Relaxed point defects in In2SnO5 (Pnma)

Each is one defect in a periodic cell, named by the atoms that it adds and removes. Nearby atoms may have rearranged, and its site needn't be the most stable one. Unless it was free, the lattice is the bulk crystal's, which may come from another functional.

O in place of one In atom (In31O81Sn16, charge -1), loosely relaxed in r2SCAN:
128
Lattice="7.239 -7.3509 0 7.239 7.3509 0 0 0 15.129" pbc="T T T"
O 8.274 -0.937 0.113
O 8.255 2.773 0.106
O 8.328 -4.616 0.174
O 1.08 -0.869 0.176
O 4.31 2.76 0.505
O 4.201 -0.901 0.587
O 11.302 -0.9 0.736
O 11.259 2.759 0.773
Sn 4.545 4.605 1.048
Sn 4.508 -2.748 1.081
Sn 4.518 0.933 1.066
Sn 11.759 0.929 1.12
In 7.922 -6.414 1.394
In 7.934 -2.786 1.369
In 7.923 0.901 1.367
In 7.919 4.634 1.363
O 10.09 -2.819 2.273
O 2.797 -2.697 2.317
O 2.853 0.937 2.313
O 10.02 0.906 2.345
O 5.79 -2.767 2.637
O 5.843 0.897 2.581
O 5.878 4.606 2.551
O 12.991 0.927 2.706
O 7.899 -4.609 2.793
O 7.913 -0.967 2.757
O 7.914 2.745 2.758
O 7.905 6.496 2.808
In 9.834 -4.6 3.593
In 2.561 -0.895 3.625
In 9.843 -0.947 3.566
In 9.809 2.757 3.576
In 6.174 -4.605 3.939
In 6.183 -0.955 3.905
In 13.425 -0.889 3.933
In 6.18 2.733 3.872
O 9.42 -2.767 4.798
O 11.546 -0.958 4.801
O 4.283 -0.926 4.79
O 11.491 2.732 4.804
O 4.324 2.761 4.753
O 9.465 4.58 4.926
O 9.427 0.827 5.004
O 2.2 0.972 4.985
O 6.44 0.828 5.226
O 6.478 4.576 5.154
O 6.445 -6.353 5.319
O 6.451 -2.807 5.297
In 4.254 -2.81 6.142
In 11.752 -2.737 6.243
In 4.314 0.86 6.154
In 11.494 0.924 6.159
Sn 8.256 -2.767 6.343
Sn 8.123 4.553 6.408
Sn 8.131 -6.407 6.519
Sn 8.072 0.828 6.496
O 7.716 2.717 6.902
O 7.758 6.401 6.858
O 7.847 -4.498 7.142
O 7.723 -1.059 7.085
O 4.629 2.652 7.361
O 4.747 -4.575 7.483
O 4.712 -1.148 7.461
O 11.919 -0.75 7.467
O 9.959 -2.71 7.562
O 9.795 4.476 7.635
O 2.633 0.828 7.675
O 9.776 0.945 7.703
O 6.311 4.566 7.909
O 6.556 0.864 8.063
O 6.875 -6.453 8.264
Sn 6.347 2.726 8.621
Sn 6.38 -4.638 8.737
Sn 6.41 6.393 8.671
Sn 6.33 -0.959 8.752
In 3.033 2.816 8.84
In 2.875 -1.034 8.927
In 10.242 -0.825 8.991
In 10.231 2.719 8.994
O 6.915 -2.808 9.157
O 8.106 5.958 9.638
O 8.002 2.743 9.822
O 8.34 -4.777 9.94
O 8.061 -0.674 9.885
O 4.838 -0.711 10.112
O 4.926 2.711 10.068
O 5.084 -4.696 10.229
O 10.145 -2.664 10.244
O 12.316 -0.934 10.167
O 3.007 -2.865 10.313
O 2.711 0.952 10.334
O 10.25 0.953 10.393
O 1.374 1.332 10.704
In 8.24 -2.59 11.145
In 8.312 0.987 11.233
In 8.294 4.54 11.201
In 4.637 -2.757 11.523
In 4.586 0.954 11.52
In 4.609 4.615 11.47
In 12.012 0.914 11.554
O 6.493 -2.554 12.283
O 6.52 0.982 12.318
O 6.491 4.459 12.267
O 6.585 -6.416 12.509
O 8.641 -0.816 12.535
O 8.68 2.746 12.511
O 1.353 -1.252 12.615
O 8.541 -4.072 12.667
O 4.325 2.76 12.726
O 11.642 -0.951 12.8
O 4.369 -0.865 12.785
O 11.673 2.813 12.852
In 6.655 6.47 13.642
In 6.635 -4.597 13.666
In 6.557 -0.888 13.707
In 6.535 2.777 13.711
Sn 9.928 -4.551 13.98
Sn 2.708 -0.916 14.006
Sn 9.974 -0.918 14.027
Sn 9.978 2.773 14.042
O 3.118 -2.744 14.544
O 10.385 -2.744 14.539
O 3.06 0.947 14.468
O 10.344 0.927 14.509
O 6.239 4.674 14.948
O 6.214 -2.797 15.006
O 6.233 0.908 14.976
O 13.458 0.945 15.122

O in place of one In atom (In31O81Sn16, charge -3), loosely relaxed in r2SCAN:
128
Lattice="7.239 -7.3509 0 7.239 7.3509 0 0 0 15.129" pbc="T T T"
O 13.45 0.917 0.007
O 8.256 -0.962 0.103
O 8.259 2.796 0.105
O 8.367 -4.663 0.168
O 1.128 -0.853 0.167
O 4.305 -0.919 0.568
O 4.296 2.752 0.572
O 11.271 -0.909 0.748
O 11.269 2.743 0.752
Sn 4.517 -2.768 1.074
Sn 11.757 -2.75 1.073
Sn 4.521 0.917 1.086
Sn 11.742 0.917 1.132
In 7.944 -6.432 1.386
In 7.932 -2.814 1.359
In 7.931 0.917 1.369
In 7.936 4.652 1.359
O 10.049 -2.817 2.302
O 2.811 -2.695 2.304
O 2.853 0.917 2.323
O 10 0.917 2.354
O 5.82 -2.771 2.599
O 5.834 0.921 2.604
O 5.821 4.61 2.598
O 12.948 0.919 2.723
O 7.876 -4.64 2.796
O 7.893 -0.935 2.756
O 7.895 2.774 2.755
O 7.878 6.479 2.796
In 9.788 -4.592 3.635
In 2.549 -0.918 3.64
In 9.793 -0.95 3.611
In 9.793 2.788 3.611
In 6.145 -4.602 3.94
In 6.153 -0.917 3.899
In 13.385 -0.907 3.94
In 6.156 2.762 3.898
O 11.493 -0.963 4.822
O 4.276 -0.929 4.795
O 4.277 2.77 4.791
O 11.492 2.799 4.824
O 9.351 -2.759 4.857
O 2.164 0.922 4.946
O 9.353 4.595 4.859
O 9.427 0.918 4.997
O 6.421 -2.743 5.201
O 6.423 0.921 5.23
O 6.424 4.585 5.202
O 6.395 -6.434 5.288
In 4.228 0.923 6.175
In 11.465 0.918 6.166
In 4.431 -2.768 6.305
In 11.671 -2.746 6.301
Sn 8.128 -2.734 6.404
Sn 8.131 4.571 6.409
Sn 8.087 -6.43 6.48
Sn 8.065 0.917 6.486
O 7.726 -4.552 6.898
O 7.746 6.393 6.905
O 7.711 -0.94 6.971
O 7.716 2.774 6.968
O 4.547 -0.841 7.456
O 11.897 -0.768 7.485
O 11.894 2.598 7.486
O 4.555 2.686 7.454
O 9.854 -2.679 7.602
O 2.521 0.928 7.639
O 9.857 4.511 7.605
O 9.725 0.915 7.726
O 6.265 -2.746 7.959
O 6.284 4.582 7.959
O 6.618 0.918 8.145
O 6.893 -6.433 8.301
Sn 6.398 -4.583 8.692
Sn 6.275 -0.92 8.678
Sn 6.279 2.756 8.679
Sn 6.402 6.418 8.693
In 2.829 -0.956 8.958
In 10.219 -0.876 8.973
In 10.224 2.708 8.976
In 2.827 2.794 8.957
O 8.077 -4.086 9.652
O 8.081 5.926 9.658
O 7.99 -0.882 9.843
O 7.993 2.713 9.843
O 2.649 0.919 10.089
O 5.097 -4.626 10.203
O 4.937 -0.862 10.173
O 12.335 -0.893 10.202
O 4.939 2.697 10.172
O 2.999 -2.877 10.309
O 10.236 -2.642 10.307
O 10.24 0.915 10.38
In 8.303 -2.655 11.196
In 8.306 0.914 11.196
In 8.304 4.487 11.194
In 4.658 -2.772 11.511
In 4.678 0.917 11.523
In 12.04 0.915 11.523
In 4.656 4.605 11.512
O 2.645 0.914 11.576
O 6.526 -2.634 12.295
O 6.57 0.915 12.34
O 6.526 4.466 12.292
O 6.607 -6.435 12.507
O 8.679 -0.853 12.512
O 8.678 2.683 12.513
O 8.584 -4.111 12.689
O 8.585 5.94 12.691
O 11.665 -0.941 12.839
O 11.665 2.773 12.84
O 4.473 -0.984 12.854
O 4.474 2.818 12.854
In 6.675 -4.624 13.657
In 6.549 -0.943 13.732
In 6.554 2.779 13.731
In 6.678 6.456 13.656
Sn 2.754 -0.925 13.953
Sn 9.982 -0.937 14.032
Sn 2.754 2.754 13.952
Sn 9.981 2.768 14.032
O 3.124 0.915 14.494
O 10.282 0.916 14.547
O 3.105 -2.751 14.578
O 10.342 -2.769 14.576
O 6.235 -2.866 15.001
O 6.257 0.919 14.998
O 6.236 4.696 15

O in place of one In atom (In31O81Sn16, charge +2, atomic moments summing to 0.9 μB), loosely relaxed in r2SCAN:
128
Lattice="7.239 -7.3509 0 7.239 7.3509 0 0 0 15.129" pbc="T T T"
O 8.342 -0.748 0.095
O 8.355 2.684 0.07
O 8.077 -4.515 0.161
O 8.236 6.265 0.214
O 4.785 -4.565 0.419
O 3.928 2.724 0.65
O 4.03 -0.877 0.656
O 11.407 -0.91 0.653
Sn 11.777 0.96 1.033
Sn 11.713 -2.798 1.055
Sn 4.511 -2.733 1.106
Sn 4.442 0.938 1.139
In 8.047 -6.458 1.315
In 7.921 -2.697 1.423
In 7.885 0.938 1.386
In 7.95 4.508 1.417
O 2.865 -2.89 2.325
O 10.046 -2.706 2.289
O 10.144 1.014 2.284
O 2.798 0.887 2.407
O 13.214 0.881 2.443
O 5.849 4.581 2.528
O 5.822 -2.751 2.638
O 5.821 0.9 2.584
O 7.947 -4.569 2.792
O 7.921 -0.888 2.762
O 7.911 2.707 2.762
O 7.97 6.382 2.816
In 9.83 -4.589 3.608
In 9.857 -0.883 3.551
In 2.574 -0.962 3.661
In 9.8 2.708 3.663
In 6.214 -4.624 3.897
In 6.17 -0.951 3.901
In 13.46 -0.906 3.855
In 6.17 2.74 3.867
O 11.589 -0.866 4.734
O 4.32 2.781 4.72
O 4.279 -0.962 4.8
O 11.55 2.678 4.833
O 9.533 -2.709 4.864
O 9.445 4.52 4.917
O 9.386 0.822 4.956
O 2.258 1.019 5.085
O 6.398 0.823 5.212
O 6.445 4.6 5.155
O 6.5 -6.361 5.277
O 6.474 -2.836 5.258
In 4.248 -2.844 6.119
In 11.67 -2.697 6.136
In 4.303 0.891 6.151
In 11.548 0.886 6.157
Sn 8.246 -2.759 6.317
Sn 8.076 4.541 6.395
Sn 8.028 0.775 6.465
Sn 8.139 -6.364 6.565
O 7.764 2.671 6.905
O 7.927 6.416 6.922
O 7.614 -1.105 7.104
O 7.791 -4.426 7.242
O 4.65 2.755 7.301
O 4.652 -1.174 7.441
O 11.985 -0.799 7.452
O 4.673 -4.639 7.587
O 9.927 -2.657 7.569
O 9.751 0.83 7.638
O 9.772 4.426 7.577
O 2.653 0.911 7.795
O 6.465 0.861 8.014
O 6.481 4.565 7.96
O 6.907 -6.452 8.273
Sn 6.316 2.717 8.59
Sn 6.468 6.392 8.695
Sn 6.315 -4.659 8.78
In 2.859 -1.111 8.8
Sn 6.243 -0.939 8.752
In 10.028 2.654 8.842
In 3.061 2.892 8.771
In 10.3 -0.842 8.97
O 6.44 -2.792 9.448
O 8.178 6.04 9.718
O 7.97 2.697 9.806
O 8.358 -4.669 9.886
O 7.993 -0.7 9.866
O 4.87 2.677 10.048
O 4.687 -0.61 10.076
O 3.07 -3.002 10.205
O 12.383 -0.966 10.206
O 10.129 -2.634 10.255
O 10.307 0.97 10.326
O 2.487 1.062 10.534
O 5.595 -4.979 10.565
O 8.534 -5.773 10.758
In 8.233 -2.462 11.198
In 8.351 0.965 11.189
In 8.347 4.495 11.153
In 4.765 -2.788 11.299
In 4.574 0.946 11.546
In 4.581 4.536 11.466
In 12.017 0.828 11.646
O 6.482 4.314 12.222
O 6.462 -2.348 12.328
O 6.542 0.973 12.31
O 8.784 -0.754 12.498
O 8.688 2.726 12.46
O 8.413 -4.067 12.618
O 4.437 -4.401 12.744
O 4.158 2.688 12.729
O 8.523 6.004 12.655
O 11.772 -0.99 12.816
O 4.277 -0.768 12.826
O 6.444 -6.255 13.377
In 6.486 -4.119 13.743
In 6.602 2.682 13.689
In 6.653 6.024 13.698
In 6.52 -0.727 13.75
Sn 10.02 2.799 13.924
Sn 9.765 -4.566 13.999
Sn 2.662 -0.951 14.046
Sn 10.033 -0.872 14.054
O 10.567 0.994 14.39
O 10.321 -2.744 14.49
O 3.111 -2.791 14.636
O 2.603 0.927 14.629
O 13.471 0.546 14.765
O 6.107 1 15.009
O 6.16 4.377 14.976
O 6.238 -2.414 15.069

O in place of one In atom (In31O81Sn16, charge +4, atomic moments summing to 2.6 μB), loosely relaxed in r2SCAN:
128
Lattice="7.239 -7.3509 0 7.239 7.3509 0 0 0 15.129" pbc="T T T"
O 8.387 -0.821 0.138
O 8.439 2.595 0.086
O 8.045 -4.369 0.217
O 8.147 6.074 0.2
O 4.894 -4.635 0.375
O 12.177 -0.908 0.477
O 3.871 2.708 0.66
O 3.868 -0.864 0.796
Sn 4.5 -2.762 1.084
Sn 11.79 0.914 1.109
Sn 4.526 4.561 1.077
Sn 4.479 0.943 1.192
In 8.154 -6.23 1.438
In 7.897 0.871 1.396
In 7.94 4.334 1.436
In 7.914 -2.613 1.46
O 10.139 -2.582 2.276
O 10.2 0.919 2.313
O 10.09 4.363 2.28
O 13.32 0.979 2.422
O 2.862 0.965 2.493
O 5.93 4.528 2.541
O 5.823 -2.757 2.611
O 5.846 0.891 2.609
O 8.036 6.441 2.631
O 7.932 -0.881 2.809
O 7.947 2.605 2.792
O 8.031 -4.46 2.856
In 2.611 -0.975 3.608
In 9.87 -0.874 3.626
In 9.907 -4.534 3.676
In 9.817 2.679 3.701
In 13.536 -0.893 3.802
In 6.253 -4.595 3.912
In 6.164 -0.963 3.915
In 6.228 2.715 3.928
O 11.663 -0.833 4.707
O 4.278 -0.987 4.791
O 11.584 2.677 4.809
O 4.387 2.848 4.767
O 9.567 -2.675 4.886
O 9.449 4.537 4.894
O 9.4 0.827 4.979
O 2.321 1.03 5.109
O 6.513 4.683 5.134
O 6.389 0.806 5.22
O 6.582 -6.384 5.251
O 6.492 -2.821 5.258
In 4.239 -2.836 6.111
In 11.715 -2.657 6.138
In 11.575 0.891 6.144
In 4.327 0.888 6.213
Sn 8.251 -2.717 6.322
Sn 8.099 4.552 6.405
Sn 8.011 0.777 6.479
Sn 8.194 -6.372 6.569
O 7.691 2.678 6.844
O 8.074 6.412 7.041
O 7.583 -1.089 7.132
O 7.848 -4.413 7.225
O 4.624 2.816 7.314
O 4.599 -1.166 7.438
O 12.011 -0.774 7.448
O 4.676 -4.651 7.521
O 9.926 -2.602 7.569
O 9.736 0.838 7.628
O 9.779 4.377 7.588
O 2.668 0.952 7.851
O 6.381 0.878 7.997
O 6.514 4.59 7.956
O 6.943 -6.447 8.267
Sn 6.275 2.741 8.576
Sn 6.33 -4.645 8.674
Sn 6.496 6.404 8.708
In 2.805 -1.121 8.818
Sn 6.167 -0.915 8.766
In 10.008 2.631 8.831
In 3.003 2.935 8.751
In 10.291 -0.853 8.925
O 6.354 -2.798 9.412
O 7.918 2.707 9.8
O 8.153 6.056 9.833
O 8.306 -4.625 9.92
O 7.895 -0.701 9.873
O 4.805 2.692 10.042
O 4.597 -0.624 10.099
O 12.361 -0.99 10.172
O 10.228 4.306 10.243
O 10.064 -2.601 10.257
O 10.229 0.933 10.292
O 5.467 -5.007 10.402
O 2.327 1.037 10.631
O 8.39 -5.777 10.747
In 4.789 -3.043 11.144
In 8.277 0.976 11.135
In 8.16 -2.447 11.183
In 8.297 4.473 11.212
In 4.52 4.479 11.432
In 11.973 0.766 11.491
In 4.504 0.983 11.506
O 6.412 4.27 12.239
O 6.328 -2.362 12.281
O 6.478 0.997 12.265
O 8.631 -0.718 12.509
O 8.688 2.681 12.494
O 8.41 -3.896 12.733
O 11.689 -0.966 12.747
O 4.056 2.679 12.731
O 11.706 2.749 12.72
O 8.407 5.923 12.87
O 4.238 -0.529 12.985
O 6.568 -6.083 13.077
In 6.389 -0.708 13.672
In 6.666 2.593 13.677
In 6.471 -3.995 13.79
In 6.385 5.838 13.795
Sn 10.071 2.722 13.931
Sn 9.95 -0.887 13.958
Sn 9.759 -4.518 14.072
Sn 2.658 -0.921 14.129
O 13.837 0.586 14.224
O 3.23 -2.812 14.531
O 10.468 -2.671 14.524
O 10.573 0.893 14.525
O 2.267 0.939 14.734
O 6.131 0.953 15.043
O 6.19 4.136 15.022
O 6.162 -2.308 15.068

O in place of one In atom (In31O81Sn16, charge -2, atomic moments summing to 0.9 μB), loosely relaxed in r2SCAN:
128
Lattice="7.239 -7.3509 0 7.239 7.3509 0 0 0 15.129" pbc="T T T"
O 13.472 0.913 0.045
O 8.259 -0.96 0.101
O 8.264 2.787 0.102
O 8.359 -4.641 0.188
O 1.122 -0.882 0.189
O 4.287 -0.924 0.563
O 4.284 2.754 0.563
O 11.285 -0.907 0.746
O 11.289 2.734 0.741
Sn 4.529 -2.776 1.072
Sn 11.769 -2.747 1.073
Sn 4.52 0.915 1.076
Sn 11.753 0.913 1.15
In 7.946 -6.436 1.407
In 7.93 -2.798 1.368
In 7.929 0.915 1.363
In 7.936 4.629 1.368
O 10.061 -2.81 2.299
O 2.823 -2.708 2.3
O 2.861 0.915 2.33
O 10.01 0.917 2.358
O 5.85 -2.78 2.583
O 5.851 0.92 2.581
O 5.85 4.619 2.584
O 12.954 0.918 2.749
O 7.895 -4.651 2.808
O 7.908 -0.932 2.756
O 7.908 2.769 2.757
O 7.897 6.485 2.809
In 9.806 -4.587 3.627
In 2.568 -0.927 3.629
In 9.807 -0.941 3.607
In 9.805 2.776 3.61
In 6.167 -4.61 3.949
In 6.172 -0.915 3.891
In 6.171 2.764 3.889
In 13.408 -0.898 3.952
O 11.508 -0.952 4.822
O 4.296 -0.943 4.76
O 4.296 2.784 4.759
O 11.508 2.789 4.822
O 9.372 -2.746 4.861
O 9.375 4.582 4.865
O 2.225 0.922 5.003
O 9.438 0.919 5.009
O 6.426 -2.765 5.209
O 6.425 0.921 5.206
O 6.43 4.608 5.211
O 6.445 -6.433 5.31
In 4.253 0.923 6.153
In 11.479 0.921 6.161
In 4.428 -2.794 6.273
In 11.668 -2.712 6.272
Sn 8.132 -2.716 6.395
Sn 8.135 4.557 6.4
Sn 8.126 -6.429 6.52
Sn 8.055 0.917 6.485
O 7.808 -4.536 6.947
O 7.667 -0.937 6.962
O 7.672 2.773 6.96
O 7.822 6.38 6.951
O 4.535 -0.875 7.397
O 4.543 2.721 7.395
O 11.934 -0.738 7.493
O 11.93 2.575 7.493
O 9.866 -2.618 7.581
O 9.867 4.46 7.585
O 2.552 0.927 7.747
O 9.709 0.918 7.731
O 6.252 -2.749 8.019
O 6.268 4.588 8.016
O 6.56 0.918 8.107
O 6.953 -6.431 8.323
Sn 6.434 -4.587 8.711
Sn 6.232 -0.91 8.679
Sn 6.24 2.748 8.676
Sn 6.435 6.427 8.711
In 2.833 -1.029 8.869
In 2.843 2.874 8.869
In 10.252 -0.839 8.968
In 10.254 2.68 8.97
O 8.135 -4.107 9.666
O 8.132 5.945 9.672
O 7.924 -0.865 9.86
O 7.928 2.698 9.86
O 4.788 -0.775 10.109
O 4.794 2.614 10.106
O 5.148 -4.651 10.228
O 12.388 -0.867 10.227
O 2.385 0.92 10.248
O 3.005 -2.934 10.288
O 10.245 -2.579 10.286
O 10.245 0.918 10.384
In 8.306 -2.634 11.19
In 8.294 0.914 11.191
In 8.306 4.465 11.191
In 4.634 -2.793 11.522
In 4.618 0.923 11.534
In 12.068 0.915 11.525
In 4.633 4.629 11.525
O 2.444 0.916 11.605
O 6.51 -2.584 12.268
O 6.539 0.916 12.325
O 6.51 4.417 12.269
O 6.625 -6.438 12.535
O 8.68 -0.846 12.511
O 8.679 2.674 12.513
O 8.583 -4.127 12.683
O 8.587 5.952 12.686
O 4.403 -0.942 12.802
O 11.673 -0.943 12.837
O 4.402 2.776 12.802
O 11.674 2.772 12.836
In 6.67 -4.623 13.674
In 6.546 -0.927 13.715
In 6.551 2.761 13.716
In 6.678 6.451 13.674
Sn 2.736 -0.941 13.998
Sn 9.981 -0.927 14.03
Sn 2.732 2.77 13.997
Sn 9.983 2.754 14.03
O 3.104 0.915 14.484
O 10.304 0.913 14.544
O 3.14 -2.769 14.557
O 10.379 -2.753 14.556
O 6.235 -2.855 14.979
O 6.246 0.917 14.986
O 6.237 4.683 14.981

Sn in place of one O atom (In32O79Sn17, charge +2), relaxed in r2SCAN:
128
Lattice="7.239 -7.3509 0 7.239 7.3509 0 0 0 15.129" pbc="T T T"
O 8.218 -4.757 0.084
O 8.439 -1.11 0.14
O 7.799 6.26 0.082
O 8.415 2.896 0.189
O 11.518 -1.022 0.493
O 4.043 2.258 0.511
O 11.405 2.874 0.662
O 4.71 -0.513 1.031
Sn 11.598 0.922 1.022
Sn 4.38 4.365 0.971
Sn 4.487 -2.549 1.118
In 7.579 -6.511 1.502
In 7.828 -2.787 1.468
In 7.867 0.953 1.452
In 7.672 4.493 1.461
O 2.299 0.108 1.7
O 9.955 -2.804 2.17
O 2.817 -2.724 2.316
O 9.969 0.901 2.262
Sn 3.945 1.156 2.268
O 5.804 -2.743 2.632
O 12.899 0.896 2.577
O 5.594 4.382 2.568
O 7.84 -0.895 2.743
O 5.935 1.035 2.698
O 7.838 -4.639 2.776
O 7.879 2.799 2.846
O 7.627 6.205 2.828
In 2.325 -1.072 3.649
In 9.715 -0.875 3.622
In 9.798 2.785 3.584
In 9.72 -4.398 3.776
In 6.112 -4.554 3.941
In 13.208 -0.956 3.95
In 6.139 -0.897 3.956
In 6.129 2.777 4.039
O 4.173 -0.827 4.731
O 2.01 0.886 4.737
O 9.2 -2.652 4.824
O 11.381 -0.973 4.839
O 11.473 2.78 4.792
O 9.389 0.958 4.916
O 4.206 2.838 5.045
O 9.399 4.556 4.976
O 13.527 0.903 5.197
O 6.319 -2.664 5.294
O 6.379 4.594 5.253
O 6.372 0.917 5.361
In 4.237 -2.704 6.148
In 4.27 0.926 6.203
In 11.492 0.964 6.17
Sn 8.038 -6.431 6.329
In 11.621 -2.767 6.335
Sn 8.068 -2.715 6.452
Sn 8.134 0.967 6.469
Sn 8.064 4.597 6.463
O 7.682 -4.58 6.788
O 7.703 6.443 6.898
O 7.802 -0.864 6.999
O 7.702 2.773 6.995
O 4.628 -4.482 7.452
O 4.687 -0.871 7.508
O 11.85 -0.882 7.451
O 2.508 0.913 7.536
O 9.82 -2.8 7.592
O 4.686 2.624 7.634
O 9.84 0.994 7.653
O 9.775 4.665 7.657
O 6.614 -6.396 8.059
O 6.517 4.623 8.111
O 6.818 -2.749 8.241
O 6.942 0.952 8.54
Sn 6.349 -4.579 8.621
Sn 13.598 -0.866 8.627
Sn 6.417 -0.906 8.672
Sn 6.401 2.798 8.781
In 2.904 -0.884 8.876
In 10.173 -0.888 8.883
In 2.921 2.712 8.896
In 10.21 2.864 8.947
O 8.089 -4.668 9.799
O 8.043 6.467 9.831
O 8.175 -0.983 9.868
O 8.159 2.964 9.885
O 12.286 -0.8 10.135
O 5.079 -4.55 10.174
O 10.257 -2.779 10.244
O 3.035 0.872 10.229
O 3.065 -2.61 10.321
O 5.238 -0.957 10.279
O 10.233 1.001 10.293
O 5.101 2.86 10.321
In 8.352 0.919 11.036
In 8.37 -2.834 11.082
In 1.1 0.883 11.164
In 8.402 4.708 11.224
In 4.849 0.896 11.294
In 4.759 4.771 11.315
In 4.775 -2.738 11.488
In 11.933 1.026 11.465
O 6.722 1.278 12.122
O 6.57 -6.442 12.342
O 6.695 -2.917 12.302
O 6.557 4.665 12.328
O 8.716 -4.682 12.408
O 8.752 -0.971 12.492
O 1.474 -0.872 12.49
O 8.857 3.038 12.581
O 11.637 -0.885 12.728
O 4.471 -4.482 12.845
O 4.988 -0.764 12.981
O 4.313 2.03 13.07
In 6.938 2.854 13.599
In 6.506 -4.646 13.743
In 6.977 -1.228 13.672
In 13.55 -0.933 13.722
Sn 10.068 -0.968 14.042
Sn 2.58 2.571 14.024
Sn 10.107 2.963 14.148
O 10.465 -2.945 14.29
Sn 2.282 -0.636 14.312
Sn 4.796 0.601 14.472
O 10.29 0.971 14.455
O 3.213 -2.394 14.564
O 6.714 0.925 14.747
O 6.229 -2.79 15.04
O 13.303 0.958 14.984
O 6.058 4.266 14.964

Sn in place of one O atom (In32O79Sn17, charge +4), loosely relaxed in r2SCAN:
128
Lattice="7.239 -7.3509 0 7.239 7.3509 0 0 0 15.129" pbc="T T T"
O 8.161 -4.666 0.049
O 0.9 -0.822 0.039
O 8.21 -0.772 0.112
O 8.207 2.579 0.11
O 11.55 -0.949 0.472
O 11.467 2.792 0.512
O 3.93 -0.923 0.692
O 3.946 2.756 0.693
Sn 11.736 -2.776 1.114
Sn 4.492 -2.735 1.118
Sn 4.442 0.916 1.133
Sn 11.705 0.922 1.064
In 7.982 -2.742 1.332
In 8 4.576 1.32
In 7.857 -6.425 1.389
In 7.89 0.91 1.429
O 10.073 -2.701 2.341
O 10.061 0.905 2.272
O 2.835 -2.806 2.352
O 2.787 0.921 2.366
O 5.893 0.916 2.503
O 5.822 -2.764 2.603
O 13.062 0.922 2.564
O 5.816 4.605 2.608
O 7.939 -4.582 2.735
O 7.94 6.422 2.726
O 7.934 -0.942 2.76
O 7.936 2.775 2.753
In 9.82 -4.553 3.605
In 2.578 -0.958 3.606
In 9.837 -0.923 3.588
In 9.835 2.752 3.584
In 6.174 -4.584 3.823
In 13.416 -0.927 3.818
In 6.212 -0.977 3.862
In 6.212 2.819 3.856
O 4.341 -0.975 4.699
O 4.341 2.812 4.698
O 11.558 -0.881 4.758
O 11.554 2.716 4.757
O 9.456 -2.715 4.936
O 9.51 0.917 4.877
O 9.457 4.55 4.938
O 2.377 0.917 5.076
O 6.459 0.92 5.142
O 6.483 -6.432 5.173
O 6.47 -2.87 5.24
O 6.473 4.708 5.238
In 4.408 0.918 5.977
In 4.285 -2.836 6.086
In 11.531 -2.677 6.086
In 11.556 0.917 6.133
Sn 8.071 -6.433 6.342
Sn 8.183 0.917 6.297
Sn 8.123 -2.754 6.426
Sn 8.124 4.589 6.425
O 7.547 -0.828 6.903
O 7.551 2.663 6.904
O 8.508 -4.655 7.065
O 1.265 -0.86 7.067
O 4.519 -0.921 7.349
O 4.522 2.755 7.349
O 4.718 -4.691 7.428
O 11.958 -0.825 7.426
O 9.818 -2.447 7.588
O 9.746 0.917 7.637
O 9.816 4.283 7.59
O 6.83 -6.433 8.033
O 6.735 -2.886 8.024
O 6.732 4.719 8.02
Sn 6.303 -1.029 8.556
Sn 6.308 2.862 8.556
Sn 6.317 -4.662 8.726
Sn 13.558 -0.856 8.723
In 9.997 -4.27 8.751
In 2.754 -1.245 8.756
O 5.99 0.916 8.858
In 10.165 -0.827 8.972
In 10.165 2.661 8.973
O 2.8 0.919 9.307
O 7.939 -0.932 9.809
O 7.939 2.766 9.811
O 8 -4.589 9.883
O 7.998 6.423 9.881
O 4.91 -1.209 10.024
O 4.915 3.04 10.024
O 4.986 -4.671 10.177
O 12.224 -0.845 10.172
O 2.891 -2.877 10.273
O 10.135 -2.643 10.273
Sn 4.549 0.917 10.33
O 10.132 0.918 10.363
In 8.193 0.917 11.092
In 8.288 -2.779 11.2
In 1.142 0.919 11.166
In 8.285 4.616 11.206
In 4.626 -2.817 11.495
In 11.901 0.919 11.531
In 4.638 4.651 11.49
O 6.599 -6.437 12.34
O 8.936 -4.64 12.322
O 6.573 -2.908 12.346
O 1.731 -0.866 12.295
O 6.673 0.919 12.418
O 6.575 4.752 12.358
O 8.615 -0.992 12.496
O 8.621 2.827 12.497
O 11.584 -0.942 12.788
O 11.587 2.781 12.802
In 4.64 0.912 12.907
O 4.471 -1.25 13.064
O 4.477 3.076 13.053
In 6.677 -1.067 13.721
In 6.683 2.898 13.717
In 6.402 -4.623 13.785
In 13.601 -0.887 13.822
Sn 9.927 -0.904 14.011
Sn 9.926 2.739 14.022
Sn 9.865 -4.507 14.072
Sn 2.61 -1.001 14.068
O 3.059 0.919 14.328
O 10.382 0.914 14.457
O 9.946 -2.695 14.76
O 5.865 0.908 14.789
O 9.885 4.539 14.766
O 13.367 0.945 14.986
O 6.218 -2.734 15.054
O 6.235 4.551 15.061
